Relaxed structures: K2LiSb

One point defect at a time was put into K2LiSb: Sb vacancy; Li-on-Sb antisite; Li interstitial. The perfect cell has 32 atoms. Its lattice was held, and the atoms relaxed.

A neutral Sb vacancy in K2LiSb (Cmcm), 32-atom cell, spin-polarized, relaxed in r2SCAN:
{"group": "Fmm2", "cell": {"a": 12.529, "b": 21.08, "c": 17.276}, "sites": [["K", "8c", 0, 0.0833, 0.4457], ["K", "8c", 0, 0.0864, 0.9493], ["K", "8c", 0, 0.1656, 0.1904], ["K", "8c", 0, 0.1677, 0.6897], ["K", "16e", 0.2394, 0.0864, 0.3094], ["K", "16e", 0.248, 0.1654, 0.5583], ["Li", "8d", 0.1258, 0, 0.6205], ["Li", "8d", 0.1299, 0, 0.1264], ["Li", "16e", 0.1244, 0.2483, 0.8744], ["Sb", "4a", 0, 0, 0.2499], ["Sb", "8b", 0.25, 0.25, 0.249], ["Sb", "8c", 0, 0.2497, 0.5002], ["Sb", "8d", 0.2441, 0, 0.9938]]}

A neutral Sb vacancy in K2LiSb (Cmcm), 32-atom cell, spin-polarized, relaxed in PBEsol:
{"group": "Fmm2", "cell": {"a": 12.402, "b": 20.883, "c": 17.09}, "sites": [["K", "8c", 0, 0.0843, 0.4459], ["K", "8c", 0, 0.0872, 0.9492], ["K", "8c", 0, 0.1658, 0.1911], ["K", "8c", 0, 0.1664, 0.6912], ["K", "16e", 0.2399, 0.0872, 0.3089], ["K", "16e", 0.2481, 0.1652, 0.5578], ["Li", "8d", 0.1253, 0, 0.6205], ["Li", "8d", 0.1283, 0, 0.1259], ["Li", "16e", 0.1238, 0.2476, 0.8742], ["Sb", "4a", 0, 0, 0.2514], ["Sb", "8b", 0.25, 0.25, 0.2475], ["Sb", "8c", 0, 0.2492, 0.502], ["Sb", "8d", 0.2446, 0, 0.9933]]}

A neutral Sb vacancy in K2LiSb (Cmcm), 32-atom cell, spin-polarized, relaxed in r2SCAN+rVV10:
{"group": "Fmm2", "cell": {"a": 12.452, "b": 20.921, "c": 17.167}, "sites": [["K", "8c", 0, 0.0833, 0.4453], ["K", "8c", 0, 0.0863, 0.9486], ["K", "8c", 0, 0.1655, 0.1901], ["K", "8c", 0, 0.1674, 0.6895], ["K", "16e", 0.2399, 0.0864, 0.3095], ["K", "16e", 0.2483, 0.1655, 0.5584], ["Li", "8d", 0.1255, 0, 0.6217], ["Li", "8d", 0.1297, 0, 0.1265], ["Li", "16e", 0.1244, 0.2484, 0.8743], ["Sb", "4a", 0, 0, 0.2508], ["Sb", "8b", 0.25, 0.25, 0.2481], ["Sb", "8c", 0, 0.2497, 0.5007], ["Sb", "8d", 0.2446, 0, 0.9938]]}

A neutral Li-on-Sb antisite in K2LiSb (Cmcm), 32-atom cell, relaxed in r2SCAN:
{"group": "Fmm2", "cell": {"a": 12.529, "b": 21.08, "c": 17.276}, "sites": [["K", "8c", 0, 0.0837, 0.4442], ["K", "8c", 0, 0.0873, 0.9546], ["K", "8c", 0, 0.1659, 0.1905], ["K", "8c", 0, 0.1695, 0.6891], ["K", "16e", 0.2379, 0.0874, 0.3102], ["K", "16e", 0.2471, 0.1657, 0.5584], ["Li", "4a", 0, 0, 0.7585], ["Li", "8d", 0.1262, 0, 0.6155], ["Li", "8d", 0.132, 0, 0.1262], ["Li", "16e", 0.124, 0.2469, 0.8741], ["Sb", "4a", 0, 0, 0.2482], ["Sb", "8b", 0.25, 0.25, 0.2486], ["Sb", "8c", 0, 0.2486, 0.5003], ["Sb", "8d", 0.2444, 0, 0.9924]]}

A neutral Li-on-Sb antisite in K2LiSb (Cmcm), 32-atom cell, relaxed in PBEsol:
{"group": "Fmm2", "cell": {"a": 12.402, "b": 20.883, "c": 17.09}, "sites": [["K", "8c", 0, 0.0843, 0.4445], ["K", "8c", 0, 0.0882, 0.9546], ["K", "8c", 0, 0.1656, 0.1908], ["K", "8c", 0, 0.1684, 0.6898], ["K", "16e", 0.2383, 0.088, 0.3095], ["K", "16e", 0.2471, 0.1653, 0.5576], ["Li", "4a", 0, 0, 0.762], ["Li", "8d", 0.1259, 0, 0.6164], ["Li", "8d", 0.131, 0, 0.1258], ["Li", "16e", 0.1237, 0.2466, 0.8739], ["Sb", "4a", 0, 0, 0.2498], ["Sb", "8b", 0.25, 0.25, 0.247], ["Sb", "8c", 0, 0.2483, 0.5018], ["Sb", "8d", 0.2445, 0, 0.9913]]}

A neutral Li-on-Sb antisite in K2LiSb (Cmcm), 32-atom cell, relaxed in r2SCAN+rVV10:
{"group": "Fmm2", "cell": {"a": 12.452, "b": 20.921, "c": 17.167}, "sites": [["K", "8c", 0, 0.0837, 0.4438], ["K", "8c", 0, 0.0873, 0.9547], ["K", "8c", 0, 0.1659, 0.1902], ["K", "8c", 0, 0.1692, 0.6888], ["K", "16e", 0.2378, 0.0875, 0.3104], ["K", "16e", 0.2472, 0.1657, 0.5583], ["Li", "4a", 0, 0, 0.7599], ["Li", "8d", 0.1258, 0, 0.6162], ["Li", "8d", 0.1322, 0, 0.1264], ["Li", "16e", 0.1239, 0.2468, 0.8738], ["Sb", "4a", 0, 0, 0.2489], ["Sb", "8b", 0.25, 0.25, 0.2478], ["Sb", "8c", 0, 0.2485, 0.5007], ["Sb", "8d", 0.2446, 0, 0.9921]]}

A neutral Li interstitial in K2LiSb (Cmcm), 32-atom cell, spin-polarized, relaxed in r2SCAN (doubtful: the result may have an error that comes from the set-up or the analysis):
33
Lattice="0 -8.6379 -6.2647 0 8.6379 -6.2647 10.5398 0 -6.2647" pbc="T T T"
Li 10.477 -0.023 -15.747
K 8.754 -3.206 -14.179
K 7.038 1.132 -14.179
Sb 10.472 2.137 -14.179
Li 10.477 -0.023 -12.612
Li 5.254 -3.79 -12.03
K 8.763 -5.46 -11.095
K 7.077 7.561 -11.096
Sb 10.535 -2.183 -11.046
K 3.449 -1.061 -10.994
K 7.078 -1.076 -10.997
K 1.775 3.176 -11
K 8.763 3.178 -10.999
Sb 10.535 6.455 -11.048
Sb 5.272 2.252 -10.67
Li 5.253 4.849 -10.062
Li 5.274 -4.56 -9.355
K 3.508 -7.5 -7.914
K 8.747 -3.252 -7.915
K 1.784 -3.247 -7.915
Sb 5.262 -2.262 -7.916
K 3.334 0.884 -7.914
K 7.21 0.871 -7.914
Li 5.283 3.485 -7.914
K 1.778 5.432 -7.914
Sb 5.265 6.478 -7.914
Li 5.274 -4.558 -6.474
Sb 5.272 2.251 -5.158
K 3.449 -1.061 -4.835
K 1.775 3.176 -4.829
Li 0.059 -0.022 -3.218
Sb 0.071 2.138 -1.65
Li 0.058 -0.023 -0.082

A neutral Li interstitial in K2LiSb (Cmcm), 32-atom cell, spin-polarized, relaxed in PBEsol (doubtful: the result may have an error that comes from the set-up or the analysis):
33
Lattice="0 -8.5449 -6.2011 0 8.5449 -6.2011 10.4413 0 -6.2011" pbc="T T T"
Li 10.373 -0.017 -15.587
K 8.658 -3.154 -14.035
K 6.999 1.131 -14.034
Sb 10.379 2.148 -14.035
Li 10.374 -0.017 -12.484
Li 5.179 -3.756 -11.917
K 8.672 -5.41 -10.993
K 7.029 7.46 -10.959
Sb 10.438 -2.181 -10.934
K 3.395 -1.056 -10.898
K 7.03 -1.084 -10.91
K 1.761 3.134 -10.883
K 8.672 3.136 -10.877
Sb 10.438 6.364 -10.936
Sb 5.225 2.192 -10.601
Li 5.179 4.788 -9.947
Li 5.227 -4.483 -9.3
K 3.449 -7.41 -7.835
K 1.757 -3.19 -7.835
K 8.683 -3.196 -7.835
Sb 5.214 -2.251 -7.836
K 7.165 0.841 -7.834
K 3.288 0.884 -7.834
Li 5.27 3.427 -7.831
K 1.782 5.389 -7.834
Sb 5.217 6.429 -7.832
Li 5.227 -4.479 -6.366
Sb 5.225 2.19 -5.066
K 3.396 -1.057 -4.771
K 1.761 3.133 -4.786
Li 0.064 -0.017 -3.185
Sb 0.063 2.148 -1.634
Li 0.064 -0.017 -0.082

A neutral Li interstitial in K2LiSb (Cmcm), 32-atom cell, spin-polarized, relaxed in r2SCAN+rVV10 (doubtful: the result may have an error that comes from the set-up or the analysis):
33
Lattice="0 -8.5837 -6.2261 0 8.5837 -6.2261 10.4603 0 -6.2261" pbc="T T T"
Li 10.394 -0.021 -15.65
K 8.686 -3.195 -14.092
K 6.979 1.123 -14.092
Sb 10.392 2.136 -14.092
Li 10.394 -0.022 -12.534
Li 5.217 -3.763 -11.944
K 8.696 -5.421 -11.024
Sb 10.456 -2.179 -10.978
Sb 10.456 6.404 -10.979
K 7.025 7.523 -11.025
K 7.025 -1.059 -10.933
K 3.424 -1.047 -10.931
K 1.762 3.16 -10.935
K 8.696 3.162 -10.934
Sb 5.232 2.223 -10.611
Li 5.215 4.821 -10.013
Li 5.233 -4.533 -9.296
K 3.485 -7.456 -7.865
K 1.77 -3.225 -7.866
K 8.683 -3.228 -7.866
Sb 5.224 -2.242 -7.866
K 3.302 0.867 -7.866
K 7.161 0.857 -7.866
Li 5.24 3.459 -7.865
K 1.766 5.39 -7.866
Sb 5.226 6.443 -7.866
Li 5.233 -4.532 -6.435
Sb 5.232 2.222 -5.12
K 3.424 -1.047 -4.8
K 1.763 3.16 -4.797
Li 0.062 -0.021 -3.198
Sb 0.07 2.137 -1.64
Li 0.061 -0.021 -0.082
